Relaxed structures: amorphous Co68Si20B12

A learned potential made each cell by melting and quenching, and DFT then relaxed it at 0 K.

A cell of the glass, with its volume free (12 B, 68 Co and 20 Si atoms), relaxed in r2SCAN:
100
Lattice="10.0683 0 0 0 10.0683 0 0 0 10.0683" pbc="T T T"
Si 5.433 2.85 0.03
B 3.684 8.529 0.06
Co 5.074 6.065 0.191
Co 2.549 6.932 0.181
Co 7.996 7.128 0.153
Co 3.158 2.885 0.432
Co 6.901 4.586 0.538
Co 0.089 5.931 0.534
Co 6.347 0.532 0.577
Co 1.9 9.259 0.807
Co 0.936 2.002 0.899
Co 8.778 1.147 0.984
Co 9.135 3.603 1.101
Co 9.527 9.029 1.174
Si 2.909 5.037 1.299
B 8.318 5.608 1.471
B 1.114 3.933 1.686
Si 6.98 8.753 1.727
Si 2.744 0.864 1.81
Co 4.74 1.698 1.868
Co 7.005 2.4 1.87
Co 4.895 4.156 1.945
Co 4.454 9.058 1.907
Co 6.457 6.508 2.051
Co 1.282 7.159 2.216
Co 8.639 7.372 2.552
Co 3.932 6.622 2.705
Co 0.565 0.656 2.77
Co 9.722 5.274 2.846
B 8.754 1.95 2.888
Co 2.662 2.843 2.96
Co 7.641 4.222 3.062
B 0.101 8.725 3.091
Co 6.117 0.412 3.162
Co 8.402 10.008 3.214
Co 0.272 3.047 3.3
Co 1.826 5.077 3.403
Co 2.193 8.964 3.369
Si 5.701 5.25 3.687
Co 3.781 0.674 3.815
Si 5.159 2.608 3.95
Co 6.7 8.301 4.246
B 8.783 8.381 4.273
Si 4.355 8.551 4.288
Co 0.149 6.975 4.396
Co 7.358 2.135 4.498
Co 7.753 6.16 4.531
Co 3.838 4.377 4.584
Co 2.572 6.964 4.649
Si 1.756 1.195 4.671
Co 9.54 1.637 5.037
Co 0.362 9.414 5.022
Co 9.199 4.252 5.107
Co 4.96 6.497 5.326
Co 1.498 3.415 5.37
B 1.049 5.436 5.382
Co 5.485 0.538 5.47
Co 6.45 4.161 5.539
Si 7.7 10.028 5.457
Co 3.576 2.118 5.787
Co 2.779 9.435 5.828
B 9.504 6.073 6.099
B 6.699 7.19 6.124
Co 8.661 7.95 6.144
B 0.032 2.699 6.625
Co 2.694 5.395 6.561
Co 1.086 7.304 6.607
Co 5.408 8.614 6.562
Si 4.523 4.192 6.789
Si 6.258 2.169 6.887
Co 7.675 5.667 6.946
Si 3.413 7.527 6.865
Co 1.275 1.204 7.008
Co 8.255 3.224 7.042
Co 0.332 4.609 7.229
Si 0.195 9.206 7.335
Si 3.993 0.314 7.427
Co 8.625 0.78 7.397
Si 2.253 3.306 7.622
Co 5.259 6.424 7.74
Co 7.24 7.962 8.016
Co 6.194 0.253 8.174
Co 4.286 2.393 8.246
Co 9.393 6.727 8.202
Co 6.235 4.169 8.257
Co 2.38 8.872 8.433
Si 1.603 6.024 8.488
Si 9.782 2.501 8.872
B 6.929 6.041 8.884
B 3.993 7.315 8.931
Co 8.634 4.657 9.049
Co 3.603 4.794 8.953
Si 2.209 1.26 9.141
Co 0.226 0.248 9.248
Co 7.497 2.243 9.237
Si 8.059 9.582 9.421
Si 0.489 7.983 9.618
Co 1.22 4.079 9.659
Co 5.698 8.336 9.738
Co 4.141 0.358 9.817

A cell of the glass, with its volume free (12 B, 68 Co and 20 Si atoms), relaxed in r2SCAN:
100
Lattice="10.0636 0 0 0 10.0636 0 0 0 10.0636" pbc="T T T"
Co 8.471 2.074 0.007
Co 7.643 4.295 0.023
Co 3.224 8.507 0.126
Co 6.04 8.57 0.063
Co 9.509 7.45 0.221
Co 3.175 6.015 0.29
Co 2.673 3.367 0.51
Co 0.773 9.468 0.453
Co 6.252 0.837 0.632
Co 7.231 6.519 0.58
Co 5.266 4.459 0.667
B 9.053 5.49 0.732
B 5.058 2.484 1.098
Co 0.928 5.265 1.074
Si 5.009 6.885 1.145
Co 3.596 1.06 1.286
Co 0.917 1.638 1.438
Si 1.645 7.437 1.403
Si 7.959 8.586 1.525
Co 9.227 3.695 1.763
Co 6.884 2.751 1.923
Co 4.768 9.188 1.939
Co 8.792 0.749 2.07
Si 3.348 4.982 2.181
B 5.346 1.2 2.336
Si 7.009 5.07 2.28
Co 2.349 9.501 2.423
Co 8.992 6.406 2.492
Co 0.056 8.525 2.604
Co 1.545 3.679 2.773
Co 6.472 7.421 2.847
Co 4.327 2.964 2.869
Co 3.63 7.228 2.973
Co 6.777 9.994 3.011
Si 2.508 1.669 3.298
Co 1.463 6.215 3.381
Si 9.636 2.458 3.571
B 4.966 8.514 3.831
Co 0.549 0.495 3.875
Co 4.387 0.419 3.995
Co 7.554 3.728 4.009
Si 6.178 1.902 4.079
Co 9.813 4.697 4.191
Si 8.524 8.973 4.161
Co 3.19 4.657 4.362
Si 7.735 6.268 4.439
Co 1.802 8.489 4.44
Si 5.41 4.209 4.616
Co 5.146 6.5 4.68
Co 9.914 7.175 4.711
Co 8.187 1.08 4.97
Co 1.449 2.685 5.05
Co 6.443 8.799 5.166
B 1.296 5.18 5.361
Si 2.412 0.451 5.477
Co 3.97 2.487 5.47
Co 2.844 6.649 5.498
B 0.041 1.462 5.742
Si 8.751 3.269 5.81
Co 3.992 8.704 5.788
Co 9.951 9.503 5.949
Si 5.548 0.625 6.088
B 2.51 4.016 6.092
Co 6.963 5.107 6.137
Co 6.52 2.718 6.16
Co 8.183 7.514 6.406
Co 9.574 5.539 6.537
Co 4.38 4.907 6.625
Si 5.724 6.997 6.73
Co 1.02 7.491 6.719
Co 0.48 3.457 7.13
Si 7.755 9.672 7.07
B 4.845 2.536 7.301
Co 3.748 0.756 7.399
Co 1.274 1.084 7.358
Co 1.909 5.358 7.415
Co 9.005 1.351 7.517
Co 2.78 2.961 7.725
Co 5.666 8.998 7.681
Co 3.494 7.175 7.819
Co 8.287 3.491 8.011
B 9.548 6.995 8.113
Si 2.296 9.111 8.078
Co 6.53 1.351 8.242
Si 7.678 5.724 8.19
Co 9.941 9.037 8.235
Co 5.992 3.95 8.26
Co 7.708 7.881 8.688
Si 3.844 4.646 8.816
Co 5.455 6.389 8.922
Co 9.835 5.186 8.97
Co 1.418 7.098 9.089
B 0.07 0.862 9.219
Co 4.476 2.324 9.297
B 1.72 4.79 9.34
Si 4.567 0.032 9.368
Co 0.585 2.855 9.395
Co 2.257 1.034 9.479
Co 8.296 9.886 9.715
B 6.403 2.711 9.888

A cell of the glass, with its volume free (12 B, 68 Co and 20 Si atoms), relaxed in r2SCAN:
100
Lattice="10.0739 0 0 0 10.0739 0 0 0 10.0739" pbc="T T T"
Co 0.865 4.645 0.141
B 4.192 0.042 0.225
Si 7.886 0.449 0.239
Si 2.682 3.339 0.264
Si 2.422 6.398 0.399
Co 3.736 8.202 0.421
Co 8.484 4.709 0.733
Co 6.979 2.505 0.842
Si 0.839 8.72 0.801
Co 5.987 9.234 0.791
Si 6.112 4.624 1.113
Co 6.769 6.925 1.148
Co 8.516 8.632 1.426
Co 2.383 0.176 1.496
Co 4.888 1.42 1.493
Co 0.241 6.703 1.541
Co 9.687 0.738 1.79
Co 1.33 2.707 2.017
Co 4.002 3.696 2.16
Si 0.096 4.655 2.334
Co 8.652 2.891 2.372
Co 2.402 5.316 2.354
Co 4.65 6.77 2.415
Co 2.425 7.754 2.45
Si 4.328 9.262 2.364
Co 7.157 0.718 2.509
Co 6.145 3.135 2.969
Si 3.267 1.68 3.114
Co 6.759 5.507 3.146
Co 6.465 8.334 3.115
Co 0.477 8.792 3.123
Si 8.62 7.073 3.155
Si 0.849 1.188 3.647
Co 5.165 0.71 3.878
Si 2.114 3.71 3.963
Si 4.463 5.08 3.966
Co 0.827 6.174 4.029
Co 8.506 9.449 3.979
Co 2.664 9.681 4.048
B 7.787 3.905 4.165
Co 8.693 1.653 4.302
Co 9.844 3.805 4.355
Co 3.226 7.066 4.563
Si 4.681 8.814 4.781
Co 4.082 2.967 4.943
B 1.514 8.084 4.904
Si 6.328 2.281 4.951
Co 5.774 6.806 5.044
B 7.476 8.054 5.019
Co 8.162 5.809 5.074
Co 9.643 7.672 5.296
Co 6.156 4.395 5.374
Co 0.487 9.939 5.421
Co 2.4 1.376 5.725
Co 7.079 0.495 5.763
Co 0.385 2.371 6.035
Co 1.968 4.095 6.177
Si 9.983 5.14 6.156
Co 3.942 5.368 6.24
Co 4.593 0.652 6.293
B 8.979 0.998 6.296
Co 8.143 3.019 6.315
B 4.165 7.431 6.4
Co 2.776 8.911 6.438
Co 1.708 6.557 6.533
B 7.321 7.218 6.544
Co 6.021 8.693 6.542
Co 8.527 9.097 6.793
Si 7.365 5.087 7.102
Co 5.883 2.359 7.226
Si 0.67 8.462 7.293
Si 3.534 2.786 7.376
B 2.9 0.518 7.542
Co 8.969 6.781 7.526
B 6.198 0.245 7.593
Co 0.429 0.735 7.745
Co 5.548 6.804 7.728
B 9.401 2.538 7.866
Co 5.26 4.532 7.919
B 1.039 5.038 7.924
Co 7.999 1.065 8.105
Co 3.286 7.21 8.29
Co 1.261 2.998 8.376
Co 9.262 4.512 8.416
Co 4.548 9.271 8.403
Co 2.917 4.864 8.537
Co 7.256 3.339 8.85
Co 7.185 8.511 8.818
Co 0.869 6.83 8.962
Co 2.076 9.297 8.98
Co 7.026 5.798 9.202
Co 9.49 9.168 9.156
Co 5.828 1.108 9.339
Co 3.261 1.406 9.258
B 5.487 7.599 9.643
Co 4.846 3.261 9.761
Si 8.845 6.916 9.906
Si 1.114 1.204 10.012
Co 9.313 2.459 9.951
Co 4.613 5.841 10.042

A cell of the glass, with its volume free (12 B, 68 Co and 20 Si atoms), relaxed in r2SCAN:
100
Lattice="10.0899 0 0 0 10.0899 0 0 0 10.0899" pbc="T T T"
Co 4.02 1.041 0.121
Co 7.772 4.303 0.103
Si 9.959 5.413 0.36
Co 5.524 5.878 0.411
Co 4.795 8.337 0.444
Co 2.087 4.615 0.47
Si 0.382 9.973 0.515
Si 9.974 2.753 0.553
Co 7.987 6.475 1.144
Co 1.437 6.882 1.187
Si 7.065 8.553 1.188
B 2.312 0.651 1.251
B 3.597 9.593 1.461
Co 2.483 2.649 1.672
Co 4.311 4.004 1.69
Co 9.546 8.278 1.681
Co 8.07 0.451 1.8
Co 6.072 2.003 1.762
Co 3.671 6.21 1.884
B 8.672 4.77 2.047
Co 8.305 2.737 2.077
Co 0.586 1.373 2.199
Co 6.573 4.522 2.189
Co 1.597 9.085 2.375
Co 0.377 3.836 2.483
Co 5.845 6.971 2.518
Co 5.625 9.848 2.515
Co 3.977 8.292 2.873
Co 9.968 6.17 3.026
B 7.87 6.052 3.118
Co 3.128 0.659 3.164
Co 2.377 4.76 3.321
Co 7.826 8.089 3.291
Si 2.017 7.03 3.421
B 6.87 2.844 3.526
Co 9.522 10.023 3.526
Si 3.268 2.779 3.862
Co 5.243 1.682 4
Co 5.087 4.184 4.011
Co 8.333 4.296 4.018
B 1.403 0.06 4.121
Si 8.984 2.099 4.129
Co 7.31 0.444 4.279
Co 4.049 6.364 4.517
Co 0.306 8.234 4.522
B 4.492 9.907 4.492
Co 1.174 2.043 4.565
Co 6.508 6.1 4.587
Si 0.534 4.36 4.743
Co 5.791 8.404 4.689
Co 2.75 8.759 4.685
Co 8.909 6.468 5.105
Co 6.861 2.821 5.513
Si 8.191 8.674 5.452
Co 1.481 6.276 5.58
Co 3.181 1.028 5.698
Co 9.519 0.499 5.868
Co 2.726 3.849 5.913
Si 4.716 2.722 6.025
Co 5.723 0.439 6.07
B 5.162 7.09 6.106
Co 9.281 3.08 6.16
Si 7.682 4.916 6.177
Si 1.408 9.498 6.27
B 7.689 1.291 6.395
Co 5.346 4.993 6.507
Co 4.04 8.823 6.531
Si 3.286 6.084 6.841
Co 7.078 7.152 6.831
Si 9.992 5.214 6.883
Co 9.931 7.698 6.958
Co 1.266 1.848 7.054
Co 7.771 9.648 7.469
Co 2.216 7.985 7.831
B 5.395 3.521 7.9
Co 7.476 3.514 7.923
Si 9.163 1.5 8.011
Co 6.189 1.564 7.992
Co 3.72 2.323 8.013
Si 2.897 0.211 8.084
Si 1.967 3.68 8.232
Co 4.812 7.076 8.162
Si 5.572 9.243 8.153
Co 0.441 9.788 8.291
B 8.623 8.022 8.381
Si 6.424 5.452 8.526
Co 1.347 5.837 8.498
Co 8.693 5.985 8.588
Co 9.852 3.637 8.664
Co 3.928 4.752 8.688
Co 6.909 7.698 9.23
Co 0.194 7.735 9.496
Co 1.659 1.697 9.599
Si 3.188 6.778 9.733
Co 8.499 9.587 9.728
Co 7.867 1.979 9.837
Co 5.576 3.114 9.854
B 3.421 3.084 9.959
Co 2.379 9.103 9.981
Co 6.253 0.294 10.063
